Relaxed structures: R-3 CaPdF6(11-20) on I4/mmm Ba2ZrO4(001)

2 cells of CaPdF6(11-20) on 5 of Ba2ZrO4(001), with [1-10-1] along [1-10]; the film is strained by +4.0% and −2.1% in the plane and −1.7% along its normal. The learned potential PET-MAD placed the film on the substrate, for up to three pairs of terminations. DFT then relaxed up to 6 Å on each side of the interface, with the rest of the substrate held and the rest of the film rigid, and the same atoms of each slab alone.

The interface (30 Ba, 16 Ca, 96 F, 60 O, 16 Pd and 15 Zr atoms), relaxed in r2SCAN+rVV10:
233
Lattice="4.1816 4.1816 0 -12.5449 8.3632 0 0 0 53.76" pbc="T T F"
O -4.193 4.186 7.024
O -0.012 4.186 7.024
O 4.17 4.186 7.024
O -8.375 8.367 7.024
O -4.193 8.367 7.024
Ba -2.087 2.093 7.143
Ba 2.094 2.093 7.143
Ba -6.269 6.275 7.143
Ba -2.087 6.275 7.143
Ba -6.269 10.457 7.143
Zr -0.003 0.002 9.089
O -0.007 2.093 9.095
Zr -4.185 4.184 9.089
O -2.096 4.179 9.092
Zr -0.003 4.184 9.089
O 2.086 4.179 9.092
O -8.37 6.275 9.095
O -4.188 6.275 9.095
O -0.007 6.275 9.095
O -10.459 8.36 9.092
Zr -8.366 8.366 9.089
O -6.277 8.36 9.092
Zr -4.185 8.366 9.089
O -2.096 8.36 9.092
O -8.37 10.457 9.095
Ba -2.094 2.091 11.097
Ba 2.088 2.091 11.097
Ba -6.276 6.273 11.097
Ba -2.094 6.273 11.097
Ba -6.276 10.454 11.097
O -0.005 0.008 11.239
O -4.187 4.19 11.239
O -0.006 4.19 11.239
O -8.369 8.371 11.239
O -4.187 8.371 11.239
O -2.091 2.091 13.702
O 2.091 2.091 13.702
O -6.272 6.272 13.702
O -2.091 6.272 13.702
O -6.272 10.454 13.702
Ba 0 0 13.838
Ba -4.182 4.182 13.838
Ba 0 4.182 13.838
Ba -8.363 8.363 13.838
Ba -4.182 8.363 13.838
Zr -2.091 2.091 15.821
O 0 2.091 15.821
Zr 2.091 2.091 15.821
O -6.272 4.182 15.821
O -2.091 4.182 15.821
O 2.091 4.182 15.821
O -8.363 6.272 15.821
Zr -6.272 6.272 15.821
O -4.182 6.272 15.821
Zr -2.091 6.272 15.821
O 0 6.272 15.821
O -10.454 8.363 15.821
O -6.272 8.363 15.821
O -8.363 10.454 15.821
Zr -6.272 10.454 15.821
Ba 0 0 17.803
Ba -4.182 4.182 17.803
Ba 0 4.182 17.803
Ba -8.363 8.363 17.803
Ba -4.182 8.363 17.803
O -2.091 2.091 17.939
O 2.091 2.091 17.939
O -6.272 6.272 17.939
O -2.091 6.272 17.939
O -6.272 10.454 17.939
O -4.208 4.162 20.405
O -0.035 4.227 20.392
O -4.132 8.319 20.361
O -8.472 8.451 20.397
O -8.361 12.466 20.425
Ba -2.116 2.082 20.582
Ba -6.274 6.26 20.567
Ba -2.102 6.274 20.571
Ba -10.459 10.445 20.581
Ba -6.32 10.491 20.581
O -8.394 6.271 22.329
O -0.016 2.093 22.386
O -6.294 8.366 22.357
O -2.11 4.179 22.509
Zr -0.025 4.176 22.547
O 2.057 4.165 22.478
O -4.184 6.278 22.53
Zr -4.214 8.378 22.527
Zr -4.204 4.184 22.554
Zr 4.149 4.184 22.599
O -0.013 6.263 22.577
O -10.481 8.373 22.642
Zr -8.371 8.369 22.564
O -2.111 8.364 22.563
O -8.38 10.454 22.725
O -8.233 7.969 24.52
O -4.353 8.494 24.538
O -0.203 0.317 24.584
Ba 1.953 2.136 24.629
O -0.034 4.014 24.605
O -4.126 4.185 24.578
Ba -2.109 6.268 24.591
Ba -2.184 2.173 24.71
Ba -6.223 6.257 24.675
Ba -6.184 10.499 24.784
F -8.437 10.288 26.255
F -10.518 8.51 26.537
F 0.296 6.097 26.89
F -6.18 5.37 26.998
F -2.524 6.224 27.081
F -8.101 7.862 27.535
F 2.002 2.55 27.728
Pd -9.276 9.38 27.714
Pd -1.087 7.255 27.881
Ca 0.487 4.272 28.322
F -1.271 2.882 28.427
F -3.885 4.133 28.716
F -5.226 9.558 28.747
Ca -7.144 5.982 28.797
F -8.035 10.306 28.85
F -2.489 7.939 29.116
F -1.162 5.388 29.228
F -10.105 8.535 29.217
F -0.552 0.712 29.492
F -4.991 6.943 29.533
F 1.179 5.584 29.978
F -7.245 7.903 30.037
Ca -3.153 5.674 30.12
Pd -1.359 2.272 30.27
Pd -5.505 8.632 30.413
Ca -7.522 11.784 30.421
F 0.312 3.196 30.587
F -3.773 9.46 30.914
F -2.22 3.773 31.068
F -6.169 10.242 31.242
F -9.521 11.063 31.242
F -5.216 4.796 31.259
F -0.44 6.37 31.883
F -8.803 8.484 31.876
F -1.462 1.461 31.991
F -2.948 7.032 31.991
F -11.338 9.161 32.031
F -5.702 7.698 32.053
Ca 0.73 4.667 32.741
Ca -7.634 6.758 32.741
Pd -1.361 7.804 32.74
Pd -9.724 9.895 32.74
F -3.927 4.371 33.451
F -8.109 10.643 33.451
F 1.888 2.953 33.614
F -6.475 5.044 33.614
F -1.119 3.739 33.721
F -5.301 10.011 33.721
F -1.603 6.642 34.246
F -9.967 8.733 34.246
F -0.431 1.154 34.351
F -4.613 7.427 34.351
F 1.203 6.015 34.515
F -7.16 8.106 34.515
Pd -1.361 2.577 35.227
Ca -3.452 5.713 35.228
Pd -5.543 8.85 35.227
Ca -7.634 11.985 35.228
F 0.255 3.325 35.938
F -8.109 5.416 35.938
F -2.294 3.998 36.101
F -6.475 10.271 36.101
F -5.301 4.784 36.208
F -9.483 11.057 36.208
F -1.604 1.415 36.733
F -5.785 7.687 36.733
F -0.431 6.381 36.838
F -8.795 8.472 36.838
F -2.979 7.061 37.002
F -11.342 9.152 37.002
Ca 0.73 4.667 37.715
Ca -7.634 6.758 37.715
Pd -1.361 7.804 37.714
Pd -9.724 9.895 37.714
F -3.927 4.371 38.424
F -8.109 10.643 38.424
F 1.888 2.953 38.588
F -6.475 5.044 38.588
F -1.119 3.739 38.694
F -5.301 10.011 38.694
F -1.603 6.642 39.22
F -9.967 8.733 39.22
F -0.431 1.154 39.325
F -4.613 7.427 39.325
F 1.203 6.015 39.489
F -7.16 8.106 39.489
Pd -1.361 2.577 40.201
Ca -3.452 5.713 40.202
Pd -5.543 8.85 40.201
Ca -7.634 11.985 40.202
F 0.255 3.325 40.911
F -8.109 5.416 40.911
F -2.306 4 41.044
F -5.402 4.707 40.97
F -6.487 10.272 41.044
F -9.584 10.979 40.97
F -1.594 1.405 41.707
F -0.535 6.377 41.741
F -5.776 7.678 41.707
F -8.899 8.468 41.741
F -3.01 7.014 42.193
F -11.374 9.105 42.193
Pd -5.51 3.707 42.587
Pd -9.691 9.979 42.587
Ca 0.699 4.734 42.707
Ca -7.664 6.825 42.707
F -3.834 4.499 42.986
F -8.015 10.771 42.986
F 2.115 3.144 43.497
F -6.248 5.235 43.497
F -1.242 4.079 43.633
F -5.424 10.351 43.633
F -2.979 2.007 44.298
F -1.402 6.961 44.272
F -7.161 8.28 44.298
F -9.765 9.052 44.272
F -0.328 1.528 44.461
F -4.509 7.8 44.461
Ca -3.33 5.935 44.564
Ca -11.693 8.026 44.564
Pd -1.485 2.892 45.179
Pd -5.667 9.164 45.179
F 0.005 3.74 45.923
F -2.659 4.265 45.857
F -8.358 5.831 45.923
F -6.84 10.537 45.857
F -1.723 1.807 46.675
F -5.904 8.079 46.675

The strained slab of R-3 CaPdF6(11-20) alone (16 Ca, 96 F and 16 Pd atoms), relaxed in r2SCAN+rVV10:
128
Lattice="4.1816 4.1816 0 -12.5449 8.3632 0 0 0 33.6" pbc="T T F"
F -5.309 3.913 6.567
F 2.221 2.653 7.424
F -8.737 8.391 7.421
F -0.291 5.849 7.874
F -2.947 6.5 7.893
F -11.47 8.516 7.997
Pd -1.348 7.418 8.294
Pd -9.924 9.475 8.507
F -6.574 4.837 8.706
Ca -7.929 6.588 8.692
Ca 0.891 4.174 8.827
F -3.937 4.158 8.894
F -5.624 9.633 8.99
F -1.259 3.437 9.07
F -8.377 10.418 9.156
F 1.456 2.027 9.702
F -9.702 8.005 9.737
F -0.988 0.849 9.834
F -4.857 7.326 9.879
F -1.601 6.689 10.074
F 0.967 5.94 10.265
F -7.298 7.931 10.315
Ca -3.503 5.654 10.462
Ca -7.686 12.014 10.555
Pd -1.535 2.505 10.723
Pd -5.683 8.812 10.732
F -8.222 5.567 11.116
F 0.139 3.37 11.229
F -2.274 4.046 11.533
F -6.566 10.303 11.53
F -5.373 4.86 11.666
F -9.531 11.147 11.689
F -1.684 1.527 12.347
F -8.867 8.525 12.296
F -0.46 6.439 12.353
F -3.05 7.083 12.395
F -5.795 7.88 12.383
F -11.411 9.184 12.372
Ca 0.634 4.706 13.148
Ca -7.729 6.797 13.148
Pd -1.457 7.843 13.148
Pd -9.82 9.934 13.148
F -4.023 4.41 13.858
F -8.205 10.682 13.858
F 1.792 2.992 14.022
F -6.571 5.083 14.022
F -1.215 3.778 14.128
F -5.397 10.05 14.128
F -1.699 6.681 14.654
F -10.063 8.772 14.654
F -0.527 1.193 14.758
F -4.709 7.466 14.758
F 1.107 6.054 14.923
F -7.256 8.145 14.923
Pd -1.457 2.616 15.634
Ca -3.548 5.751 15.635
Pd -5.639 8.888 15.634
Ca -7.729 12.024 15.635
F 0.159 3.364 16.345
F -4.023 9.637 16.345
F -2.389 4.037 16.509
F -6.571 10.31 16.509
F -5.397 4.823 16.615
F -9.578 11.096 16.615
F -1.699 1.454 17.14
F -5.881 7.726 17.14
F -0.527 6.42 17.245
F -8.89 8.511 17.245
F -3.074 7.1 17.41
F -11.438 9.191 17.41
Ca 0.634 4.706 18.122
Ca -7.729 6.797 18.122
Pd -1.457 7.843 18.121
Pd -9.82 9.934 18.121
F -4.023 4.41 18.832
F -8.205 10.682 18.832
F 1.792 2.992 18.996
F -6.571 5.083 18.996
F -1.215 3.778 19.102
F -5.397 10.05 19.102
F -1.699 6.681 19.627
F -10.063 8.772 19.627
F -0.527 1.193 19.732
F -4.709 7.466 19.732
F 1.107 6.054 19.897
F -7.256 8.145 19.897
Pd -1.457 2.616 20.608
Ca -3.548 5.751 20.609
Pd -5.639 8.888 20.608
Ca -7.729 12.024 20.609
F 0.159 3.364 21.319
F -4.023 9.637 21.319
F -5.498 4.746 21.377
F -9.68 11.018 21.377
F -2.401 4.038 21.451
F -6.583 10.311 21.451
F -1.69 1.444 22.114
F -0.631 6.416 22.148
F -5.871 7.717 22.114
F -8.995 8.507 22.148
F -3.106 7.053 22.6
F -11.469 9.144 22.6
Pd -5.606 3.746 22.995
Pd -9.787 10.018 22.995
Ca 0.604 4.773 23.115
Ca -7.76 6.864 23.115
F -3.929 4.538 23.393
F -8.111 10.81 23.393
F 2.019 3.183 23.904
F -6.344 5.274 23.904
F -1.338 4.118 24.041
F -5.52 10.39 24.041
F 1.107 6.228 24.705
F -1.498 7 24.68
F -7.257 8.319 24.705
F -9.861 9.091 24.68
F -0.424 1.567 24.868
F -4.605 7.839 24.868
Ca -3.426 5.974 24.972
Ca -11.789 8.065 24.972
Pd -1.581 2.931 25.587
Pd -5.762 9.203 25.587
F -0.091 3.779 26.33
F -2.754 4.304 26.265
F -8.454 5.87 26.33
F -6.936 10.576 26.265
F -1.818 1.846 27.082
F -6 8.118 27.082
